Relaxed structures: Fm-3m Pt(111) on Fm-3m Al(111)

7 cells of Pt(111) on 7 of Al(111), with [1-32] along [2-31]; the film is strained by +1.1% and +1.1% in the plane and −1.3% along its normal. The learned potential PET-MAD placed the film on the substrate, for up to three pairs of terminations. DFT then relaxed up to 6 Å on each side of the interface, with the rest of the substrate held and the rest of the film rigid, and the same atoms of each slab alone.

The interface (Al42Pt42), relaxed in r2SCAN+rVV10:
84
Lattice="-1.4063 7.3076 0 -5.6254 -4.8717 0 0 0 38.4" pbc="T T F"
Al -5.627 -1.633 6.798
Al -2.814 -1.633 6.798
Al -4.221 0.803 6.798
Al -1.408 0.803 6.798
Al -5.627 3.239 6.798
Al -2.814 3.239 6.798
Al -1.408 5.675 6.798
Al -5.624 -3.252 9.116
Al -4.217 -0.816 9.116
Al -1.405 -0.816 9.116
Al -5.624 1.62 9.116
Al -2.811 1.62 9.116
Al -4.217 4.056 9.116
Al -1.405 4.056 9.116
Al -4.219 -2.436 11.413
Al -5.625 0 11.413
Al -2.813 0 11.413
Al 0 0 11.413
Al -4.219 2.436 11.413
Al -1.406 2.436 11.413
Al -2.813 4.872 11.413
Al -5.625 -1.624 13.709
Al -2.813 -1.624 13.709
Al -4.219 0.812 13.709
Al -1.406 0.812 13.709
Al -5.625 3.248 13.709
Al -2.813 3.248 13.709
Al -1.406 5.684 13.709
Al -5.619 -3.258 16.029
Al -4.242 -0.807 16.004
Al -1.411 -0.829 15.989
Al -5.624 1.625 16.042
Al -2.805 1.652 16.002
Al -4.232 4.048 16.013
Al -1.41 4.054 16.064
Al -2.833 0.058 18.12
Al -4.262 -2.398 18.294
Al -5.649 0.058 18.34
Al -1.26 2.389 18.328
Al -4.118 2.496 18.349
Al -2.925 4.852 18.276
Al -1.432 7.155 18.275
Pt -5.341 -1.319 20.307
Pt -4.474 4.281 20.289
Pt -1.847 5.416 20.313
Pt -5.761 -3.969 20.378
Pt -4.939 1.464 20.353
Pt -2.402 2.553 20.393
Pt -2.705 -0.264 20.458
Pt -4.704 -2.765 22.682
Pt -2.085 -1.762 22.687
Pt -4.336 -0.009 22.689
Pt -1.721 1.063 22.707
Pt -6.539 1.768 22.684
Pt -3.947 2.785 22.703
Pt -1.306 3.839 22.661
Pt -3.712 -1.508 24.932
Pt -1.11 -0.46 24.93
Pt -5.934 0.235 24.919
Pt -3.325 1.273 24.937
Pt -0.704 2.328 24.925
Pt -5.535 3.021 24.943
Pt -2.91 4.055 24.931
Pt -5.732 -4.058 27.145
Pt -5.33 -1.274 27.145
Pt -2.718 -0.23 27.145
Pt -4.928 1.51 27.145
Pt -2.316 2.554 27.145
Pt -4.526 4.294 27.145
Pt -1.914 5.338 27.145
Pt -4.727 -2.781 29.363
Pt -2.116 -1.737 29.363
Pt -4.325 0.003 29.363
Pt -1.714 1.047 29.363
Pt -6.535 1.743 29.363
Pt -3.924 2.787 29.363
Pt -1.312 3.831 29.363
Pt -3.726 -1.504 31.621
Pt -1.114 -0.46 31.621
Pt -5.936 0.236 31.621
Pt -3.324 1.28 31.621
Pt -0.712 2.324 31.621
Pt -5.534 3.02 31.621
Pt -2.922 4.064 31.621

The strained slab of Fm-3m Pt(111) alone (Pt42), relaxed in r2SCAN+rVV10:
42
Lattice="-1.4063 7.3076 0 -5.6254 -4.8717 0 0 0 25.6" pbc="T T F"
Pt -5.735 -4.054 7.216
Pt -5.334 -1.27 7.216
Pt -2.722 -0.226 7.216
Pt -4.932 1.514 7.216
Pt -2.32 2.558 7.216
Pt -4.53 4.298 7.216
Pt -1.918 5.342 7.216
Pt -4.73 -2.781 9.474
Pt -2.118 -1.737 9.474
Pt -4.328 0.003 9.474
Pt -1.716 1.047 9.474
Pt -6.538 1.743 9.474
Pt -3.926 2.787 9.474
Pt -1.314 3.83 9.474
Pt -3.725 -1.506 11.692
Pt -1.114 -0.462 11.692
Pt -5.935 0.234 11.692
Pt -3.324 1.278 11.692
Pt -0.712 2.322 11.692
Pt -5.534 3.017 11.692
Pt -2.922 4.061 11.692
Pt -5.733 -4.058 13.908
Pt -5.331 -1.274 13.908
Pt -2.719 -0.23 13.908
Pt -4.929 1.51 13.908
Pt -2.317 2.554 13.908
Pt -4.527 4.293 13.908
Pt -1.915 5.337 13.908
Pt -4.728 -2.781 16.127
Pt -2.117 -1.738 16.127
Pt -4.327 0.002 16.127
Pt -1.715 1.046 16.127
Pt -6.537 1.742 16.127
Pt -3.925 2.786 16.127
Pt -1.313 3.83 16.127
Pt -3.727 -1.504 18.384
Pt -1.115 -0.46 18.384
Pt -5.937 0.235 18.384
Pt -3.325 1.279 18.384
Pt -0.714 2.323 18.384
Pt -5.535 3.019 18.384
Pt -2.924 4.063 18.384
